Relaxed structures: amorphous Fe55Co25Y20

A learned potential made each cell by melting and quenching, and DFT then relaxed it at 0 K.

A cell of the glass, with its volume free (Co24Fe54Y20), relaxed in r2SCAN:
98
Lattice="11.518 0 0 0 11.518 0 0 0 11.518" pbc="T T T"
Co 3.979 8.813 0.148
Fe 10.259 3.113 0.448
Co 6.28 9.452 0.396
Fe 0.83 10.99 0.619
Y 4.119 0.195 0.756
Co 0.145 8.736 0.784
Y 9.321 10.103 0.801
Fe 6.19 2.204 0.86
Fe 9.804 7.279 1.13
Y 3.258 4.265 1.186
Fe 5.578 7.008 1.225
Fe 8.51 1.346 1.377
Fe 8.027 3.766 1.461
Fe 10.996 1.131 1.723
Fe 2.404 9.419 1.684
Fe 10.114 5.073 1.949
Co 0.5 3.506 2.017
Fe 7.782 6.057 1.978
Fe 3.461 7.237 1.988
Fe 6.719 11.282 2.044
Fe 7.451 8.432 2.096
Fe 1.809 1.414 2.326
Fe 4.944 9.341 2.515
Co 6.001 4.627 2.577
Y 0.866 6.785 2.667
Fe 9.8 2.77 2.986
Y 4.471 2.393 3.446
Fe 7.264 2.574 3.402
Y 0.541 10.409 3.569
Co 3.404 10.771 3.582
Fe 5.778 7.351 3.727
Fe 1.95 3.997 3.804
Co 8.583 4.54 3.807
Fe 4.046 5.59 3.764
Co 6.98 9.483 4.03
Y 8.825 0.154 4.14
Fe 0.274 2.007 4.104
Y 9.294 7.429 4.147
Co 5.584 11.414 4.143
Fe 11.062 4.597 4.165
Fe 3.049 8.387 4.173
Fe 2.044 6.205 5.053
Co 0.835 8.043 5.331
Y 6.489 4.883 5.445
Fe 4.668 9.594 5.511
Y 2.665 0.981 5.725
Co 0.783 3.594 5.807
Fe 6.989 8.039 5.91
Fe 4.772 7.005 5.963
Co 2.072 9.874 6.026
Fe 11.317 0.657 6.079
Fe 6.896 10.435 6.153
Y 9.522 2.975 6.284
Y 6.073 1.593 6.615
Y 3.213 4.491 6.63
Y 10.635 9.614 6.838
Y 11.215 6.026 6.944
Fe 2.837 7.814 6.869
Fe 8.767 0.161 7.019
Co 0.733 2.243 7.581
Co 8.138 9.135 7.689
Co 5.552 8.637 7.768
Co 3.687 10.259 7.754
Co 1.481 11.389 8.124
Y 7.525 6.413 8.325
Fe 2.946 2.421 8.435
Fe 5.296 3.867 8.356
Fe 1.351 8.913 8.425
Fe 10.684 0.838 8.487
Co 4.592 6.211 8.456
Fe 6.709 11.088 8.497
Fe 7.712 3.621 8.616
Fe 1.021 4.2 8.665
Fe 2.07 6.476 8.838
Co 8.366 1.435 8.866
Co 4.054 0.596 9.16
Fe 3.584 8.349 9.206
Fe 9.16 10.652 9.31
Fe 10.157 3.462 9.44
Fe 6.083 1.845 9.656
Fe 3.207 4.51 9.731
Y 10.255 7.908 9.801
Fe 7.4 9.147 9.852
Fe 5.094 10.15 9.931
Fe 0.03 10.49 9.907
Fe 5.589 7.61 10.228
Fe 2.528 10.47 10.195
Co 4.141 2.537 10.593
Y 1.218 1.908 10.655
Fe 9.941 0.947 10.833
Fe 8.125 2.69 10.818
Co 1.707 8.339 10.806
Co 3.444 6.566 10.944
Fe 7.245 0.145 10.975
Y 6.067 4.794 10.966
Co 9.041 5.122 11.17
Y 0.479 5.484 11.152
Fe 7.745 7.3 11.378

A cell of the glass, with its volume free (Co26Fe56Y20), relaxed in r2SCAN:
102
Lattice="11.6344 0 0 0 11.6344 0 0 0 11.6344" pbc="T T T"
Fe 2.066 7.634 0.079
Y 7.381 0.29 0.283
Fe 5.657 4.444 0.309
Co 2.288 11.089 0.376
Co 7.824 3.157 0.512
Fe 3.187 5.302 0.521
Co 4.4 0.679 0.64
Fe 3.752 2.961 0.694
Co 9.716 1.855 0.835
Co 7.676 5.574 1.024
Y 5.069 9.516 0.988
Fe 9.786 8.808 1.107
Fe 0.626 5.383 1.345
Fe 1.957 1.507 1.384
Fe 7.508 7.826 1.529
Co 11.627 2.909 1.626
Fe 9.797 6.399 1.637
Co 5.906 2.381 1.68
Fe 2.018 9.354 2.04
Fe 5.494 6.505 2.197
Fe 0.301 7.639 2.234
Y 11.349 11.444 2.224
Fe 9.501 4.099 2.275
Fe 2.712 6.748 2.251
Fe 2.123 3.779 2.479
Fe 3.443 11.271 2.594
Fe 7.01 4.183 2.704
Fe 4.479 4.397 2.66
Fe 3.902 2.04 2.928
Fe 5.773 0.416 3.007
Y 8.439 1.627 3.138
Fe 4.003 8.579 3.235
Fe 8.069 6.376 3.526
Co 9.867 8.137 3.457
Y 7.821 9.881 3.531
Fe 1.933 1.133 3.864
Fe 10.504 5.702 3.878
Fe 0.245 9.369 3.942
Fe 1.302 5.62 4.014
Fe 5.84 2.731 4.328
Fe 3.824 6.345 4.345
Co 1.948 7.939 4.309
Y 11.537 2.85 4.396
Fe 6.004 7.664 4.398
Co 5.08 10.255 4.405
Co 5.873 5.176 4.534
Fe 2.492 10.432 4.562
Fe 4.137 0.744 4.986
Co 0.269 11.504 4.982
Y 3.199 3.689 5.337
Y 8.536 3.943 5.449
Fe 11.406 7.395 5.384
Co 10.18 9.922 5.391
Fe 8.611 8.056 5.559
Fe 3.846 8.552 5.671
Y 6.829 0.544 5.998
Co 11.618 5.004 6.064
Co 7.229 6.307 6.092
Fe 2.036 0.721 6.337
Fe 2.242 6.439 6.305
Fe 6.189 9.249 6.327
Fe 4.948 6.563 6.607
Fe 5.947 4.262 6.815
Co 4.071 10.776 6.788
Fe 9.684 6.338 6.85
Y 1.269 9.378 6.905
Fe 8.51 10.1 6.998
Y 10.573 0.745 7.181
Co 10.294 8.63 7.676
Co 10.214 4.111 7.803
Fe 0.374 6.464 7.853
Co 4.426 8.466 7.908
Y 4.333 1.884 8.009
Fe 3.756 5.017 7.967
Co 7.977 5.004 8.008
Y 1.259 3.421 8.306
Co 1.667 0.397 8.539
Y 7.591 7.79 8.471
Fe 2.62 7.112 8.758
Y 8.024 2.284 9.142
Y 6.086 10.71 9.083
Fe 5.764 4.202 9.212
Co 10.135 6.531 9.247
Fe 11.502 10.381 9.206
Fe 8.989 10.794 9.33
Co 0.593 8.104 9.557
Y 2.899 9.955 9.753
Fe 3.538 3.981 10.146
Fe 9.958 8.799 10.16
Fe 7.633 5.017 10.304
Fe 1.422 5.667 10.321
Fe 2.825 1.474 10.5
Y 5.089 6.816 10.458
Y 11.575 1.142 10.644
Co 5.487 2.361 10.721
Y 10.29 4.357 10.931
Fe 8.664 7.029 11.107
Co 7.793 9.244 11.227
Fe 11.23 7.095 11.444
Fe 1.529 3.495 11.492
Co 9.892 10.843 11.517
Fe 0.363 9.589 11.614

A cell of the glass, with its volume free (Co24Fe54Y20), relaxed in r2SCAN:
98
Lattice="11.5137 0 0 0 11.5137 0 0 0 11.5137" pbc="T T T"
Fe 11.1 10.351 0.247
Fe 8.597 0.04 0.296
Co 6.575 6.555 0.472
Y 1.824 8.254 0.678
Fe 4.186 3.248 0.873
Fe 6.44 4.329 0.859
Fe 8.891 6.594 0.998
Fe 1.853 11.429 1.221
Co 6.27 2.033 1.449
Fe 10.524 8.344 1.537
Y 9.512 4.012 1.55
Co 11.495 6.211 1.583
Fe 2.102 2.32 1.65
Co 3.617 10.019 1.86
Fe 6.846 10.813 1.877
Co 5.605 8.629 2.033
Fe 9.309 10.353 2.179
Fe 4.022 0.99 2.347
Fe 8.319 1.354 2.337
Fe 7.956 8.318 2.312
Y 4.115 5.899 2.589
Y 11.181 0.959 2.661
Fe 7.262 5.985 2.741
Fe 0.556 9.743 2.844
Fe 9.888 6.643 3.202
Fe 4.581 3.132 3.282
Fe 7.072 3.51 3.329
Co 0.851 7.477 3.347
Fe 6.33 1.207 3.749
Y 0.644 4.469 3.748
Fe 3.248 8.62 3.686
Fe 5.105 10.532 3.664
Fe 2.367 11.047 3.768
Fe 2.112 2.037 4.005
Co 9.36 2.692 4.14
Fe 9.853 9.009 4.088
Fe 7.426 9.807 4.089
Fe 5.701 7.869 4.232
Fe 8.878 4.964 4.521
Fe 8.099 7.341 4.723
Fe 4.066 1.147 4.757
Fe 6.344 5.312 4.889
Co 2.405 6.666 4.908
Co 3.157 3.967 4.976
Co 11.462 10.48 5.113
Y 8.873 0.347 5.208
Co 0.061 1.47 5.211
Fe 1.782 9.145 5.606
Fe 5.281 3.097 5.7
Fe 4.028 10.454 5.757
Fe 7.637 3.217 5.897
Y 11.112 7.03 5.914
Fe 6.129 0.53 6.022
Fe 1.953 0.174 6.065
Co 4.236 5.695 6.062
Fe 4.03 8.062 6.119
Co 6.23 9.64 6.061
Fe 1.772 2.587 6.454
Fe 6.294 7.166 6.528
Co 1.63 4.977 6.567
Co 8.268 5.833 6.638
Y 10.461 3.729 6.745
Fe 4.085 1.276 7.094
Y 8.685 8.947 7.143
Fe 6.074 4.849 7.349
Co 2.283 7.039 7.41
Y 11.093 0.305 7.741
Co 8.434 1.846 7.668
Co 6.123 2.561 8.03
Fe 5.928 8.725 8.221
Y 3.256 9.846 8.331
Fe 8.139 4.219 8.386
Fe 4.588 6.723 8.38
Y 3.495 3.974 8.478
Fe 2.016 1.196 8.593
Fe 0.588 5.665 8.631
Fe 9.625 6.362 8.577
Co 0.845 3.283 8.722
Y 6.877 11.354 8.711
Fe 7.18 6.728 8.817
Y 0.107 8.618 9.152
Co 4.197 1.094 9.282
Co 10.325 4.24 9.687
Fe 2.544 6.828 9.691
Co 6.128 4.778 9.784
Co 9.657 10.938 9.868
Co 5.246 2.739 10.431
Y 7.931 2.401 10.533
Fe 1.704 10.942 10.457
Fe 8.319 5.362 10.57
Y 11.277 1.61 10.838
Y 4.935 8.196 10.846
Y 8.396 8.762 10.799
Fe 2.664 1.814 10.913
Fe 10.692 6.339 10.862
Fe 4.346 5.424 11.109
Y 1.493 4.585 11.38
Y 4.885 11.459 11.463

A cell of the glass, with its volume free (Co26Fe56Y20), relaxed in r2SCAN:
102
Lattice="11.5822 0 0 0 11.5822 0 0 0 11.5822" pbc="T T T"
Co 0.721 9.846 0.012
Fe 0.887 5.211 0.211
Fe 8.342 5.992 0.378
Y 5.732 0.016 0.699
Co 4.313 6.76 0.679
Fe 8.399 10.413 0.785
Fe 10.444 4.23 0.916
Fe 10.687 6.911 0.991
Fe 3.662 2.753 1.214
Co 10.585 9.52 1.322
Y 10.535 0.873 1.474
Fe 5.255 4.592 1.564
Y 2.485 11.507 1.624
Y 7.852 3.201 1.656
Fe 2.82 5.187 1.683
Fe 8.666 8.085 1.667
Y 1.798 7.938 1.847
Co 4.637 8.939 2.122
Co 6.738 6.538 2.279
Co 6.96 9.488 2.518
Fe 9.129 5.727 2.701
Co 7.553 0.436 2.792
Y 1.124 3.107 2.826
Fe 0.114 5.715 2.823
Fe 5.441 2.157 2.95
Fe 4.47 6.671 3.076
Fe 9.205 10.169 3.136
Co 10.533 7.969 3.161
Co 5.27 10.836 3.537
Fe 3.91 4.057 3.632
Fe 6.225 4.652 3.706
Co 9.889 3.621 3.772
Co 2.445 5.941 4.02
Fe 8.191 7.755 4.088
Y 0.222 10.525 4.109
Fe 9.284 1.009 4.243
Co 7.687 2.813 4.204
Fe 5.932 8.454 4.338
Co 0.592 7.563 4.737
Y 3.124 9.03 4.729
Y 3.461 1.116 4.79
Fe 10.282 6.162 4.758
Fe 7.554 10.436 4.821
Fe 6.3 0.89 4.969
Fe 0.727 4.832 5.106
Co 9.821 9.006 5.273
Fe 5.313 3.168 5.533
Y 7.882 5.291 5.746
Y 0.258 1.69 5.858
Fe 2.924 4.153 5.91
Fe 10.323 4.016 6.055
Y 4.95 6.407 6.076
Fe 5.297 10.266 6.137
Fe 2.199 6.802 6.297
Fe 9.517 11.136 6.321
Fe 7.466 8.643 6.452
Fe 9.522 7.314 6.739
Y 7.959 2.175 6.789
Fe 0.138 8.87 6.806
Co 0.1 6.254 6.936
Fe 5.072 1.063 7.299
Fe 7.171 11.019 7.447
Co 3.012 2.448 7.453
Fe 0.903 3.999 7.513
Y 2.344 10.971 7.637
Fe 3.949 8.569 7.651
Fe 10.416 2.528 8.113
Co 11.102 0.013 8.226
Fe 10.051 5.067 8.18
Fe 2.974 5.503 8.191
Fe 9.317 9.485 8.181
Y 5.278 3.841 8.483
Fe 1.767 7.827 8.468
Fe 6.089 8.85 8.498
Fe 8.903 0.568 8.821
Fe 1.045 1.893 8.803
Fe 10.712 7.523 8.776
Co 5.229 10.859 8.89
Y 7.803 6.762 8.976
Fe 0.75 5.765 9.269
Fe 0.152 9.629 9.309
Co 6.59 1.149 9.472
Fe 4.669 6.787 9.503
Co 2.173 3.873 9.699
Fe 7.643 10.354 9.936
Y 8.403 3.566 10.009
Co 11.319 3.766 9.986
Y 3.608 1.418 10.074
Co 10.532 1.625 10.342
Fe 0.863 0.203 10.469
Fe 10.226 5.869 10.51
Co 10.039 10.838 10.542
Y 3.261 9.311 10.553
Co 2.608 6.448 10.678
Co 0.544 7.663 10.772
Fe 9.59 8.5 10.798
Fe 3.936 4.523 11.004
Co 6.187 5.351 11.147
Fe 8.203 0.974 11.202
Fe 5.815 2.879 11.263
Fe 1.231 2.589 11.508
Y 6.421 8.273 11.508
